Relaxed structures: P42/mnm RuO2(100) on F-43m ZnSe(110)

3 cells of RuO2(100) on 2 of ZnSe(110), with [01-1] along [001]; the film is strained by +4.8% and +3.1% in the plane and −5.3% along its normal. The learned potential PET-MAD placed the film on the substrate, for up to three pairs of terminations. DFT then relaxed up to 6 Å on each side of the interface, with the rest of the substrate held and the rest of the film rigid, and the same atoms of each slab alone.

The interface (36 O, 18 Ru, 20 Se and 20 Zn atoms), relaxed in r2SCAN+rVV10:
94
Lattice="0 5.6447 0 -7.9828 0 0 0 0 46.08" pbc="T T F"
Se -3.995 4.357 7.051
Se -0.003 4.357 7.051
Zn -5.992 3.236 7.684
Zn -2 3.236 7.684
Zn -3.991 5.633 9.12
Zn 0.001 5.633 9.12
Se -5.988 1.408 9.221
Se -1.996 1.408 9.221
Zn -5.986 2.833 11.22
Zn -1.994 2.833 11.22
Se -3.991 4.252 11.176
Se 0 4.252 11.176
Zn -3.991 0 13.189
Zn 0 0 13.189
Se -5.987 1.411 13.189
Se -1.996 1.411 13.189
Zn -5.987 2.822 15.185
Zn -1.996 2.822 15.185
Se -3.991 4.234 15.185
Se 0 4.234 15.185
Zn -3.991 0 17.181
Zn 0 0 17.181
Se -5.987 1.411 17.181
Se -1.996 1.411 17.181
Zn -5.987 2.822 19.177
Zn -1.996 2.822 19.177
Se -3.991 4.234 19.177
Se 0 4.234 19.177
Zn -7.976 0.04 21.153
Se -5.959 1.391 21.154
Se -2.016 1.406 21.178
Zn -3.985 5.587 21.196
Se -0.008 4.245 23.125
Zn -6.091 2.752 23.161
Zn -1.988 2.862 23.158
Se -4.036 4.203 23.21
Zn -4 0.383 24.856
Se -1.627 1.182 24.954
Se -6.11 1.517 25.231
Zn -7.289 5.1 25.298
O -1.537 2.046 26.551
O -6.727 3.994 26.697
O -3.931 5.49 26.663
Ru -7.53 2.297 27.466
Ru -2.285 0.334 27.642
Ru -4.941 4.162 27.66
O -0.403 0.599 28.287
O -5.756 2.503 28.372
O -3.092 4.336 28.451
O -3.103 1.539 28.808
O -0.439 3.397 28.758
O -5.766 5.343 28.811
Ru -2.216 3.141 29.644
Ru -7.582 5.048 29.61
Ru -4.907 1.287 29.66
O -6.737 1.033 30.49
O -4.054 2.903 30.509
O -1.385 4.783 30.488
O -4.064 0.086 30.913
O -1.39 1.951 30.908
O -6.726 3.854 30.895
Ru -2.244 0.335 31.764
Ru -7.569 2.223 31.76
Ru -4.913 4.107 31.759
O -0.428 0.589 32.598
O -5.75 2.47 32.598
O -3.089 4.352 32.598
O -3.091 1.529 33.022
O -0.43 3.411 33.022
O -5.752 5.292 33.022
Ru -4.906 1.287 33.87
Ru -2.245 3.169 33.87
Ru -7.567 5.05 33.87
O -6.724 1.033 34.715
O -4.063 2.914 34.715
O -1.402 4.796 34.715
O -4.063 0.089 35.144
O -1.402 1.971 35.144
O -6.724 3.852 35.144
Ru -2.247 0.344 35.988
Ru -7.569 2.226 35.988
Ru -4.908 4.107 35.988
O -0.441 0.611 36.851
O -5.763 2.493 36.851
O -3.102 4.374 36.851
O -3.067 1.508 37.283
O -0.406 3.39 37.283
O -5.728 5.271 37.283
Ru -4.958 1.358 38.117
Ru -2.298 3.24 38.117
Ru -7.62 5.121 38.117
O -6.604 0.86 39.008
O -3.943 2.742 39.008
O -1.282 4.623 39.008

The strained slab of P42/mnm RuO2(100) alone (36 O and 18 Ru atoms), relaxed in r2SCAN+rVV10:
54
Lattice="0 5.6447 0 -7.9828 0 0 0 0 25.6" pbc="T T F"
O -1.278 1.783 6.62
O -6.6 3.664 6.62
O -3.939 5.546 6.62
Ru -2.293 0.394 7.505
Ru -7.615 2.275 7.505
Ru -4.954 4.157 7.505
O -0.398 0.534 8.334
O -5.72 2.416 8.333
O -3.059 4.297 8.333
O -3.096 1.53 8.78
O -0.435 3.411 8.78
O -5.757 5.293 8.78
Ru -4.903 1.263 9.628
Ru -2.242 3.144 9.628
Ru -7.564 5.026 9.628
O -6.721 1.014 10.48
O -4.06 2.895 10.48
O -1.399 4.777 10.48
O -4.061 0.074 10.895
O -1.4 1.955 10.895
O -6.722 3.837 10.895
Ru -2.247 0.331 11.749
Ru -7.569 2.213 11.749
Ru -4.908 4.094 11.749
O -0.427 0.579 12.586
O -5.749 2.46 12.586
O -3.088 4.342 12.586
O -3.091 1.519 13.009
O -0.43 3.401 13.009
O -5.752 5.282 13.009
Ru -4.905 1.277 13.857
Ru -2.244 3.159 13.857
Ru -7.566 5.04 13.857
O -6.723 1.023 14.703
O -4.062 2.904 14.703
O -1.402 4.786 14.703
O -4.063 0.079 15.132
O -1.402 1.961 15.132
O -6.724 3.842 15.132
Ru -2.247 0.334 15.975
Ru -7.569 2.216 15.975
Ru -4.908 4.097 15.975
O -0.44 0.601 16.838
O -5.762 2.483 16.838
O -3.101 4.364 16.838
O -3.067 1.498 17.271
O -0.406 3.38 17.271
O -5.728 5.261 17.271
Ru -4.958 1.348 18.105
Ru -2.297 3.229 18.105
Ru -7.619 5.111 18.105
O -6.604 0.85 18.996
O -3.943 2.732 18.996
O -1.282 4.613 18.996
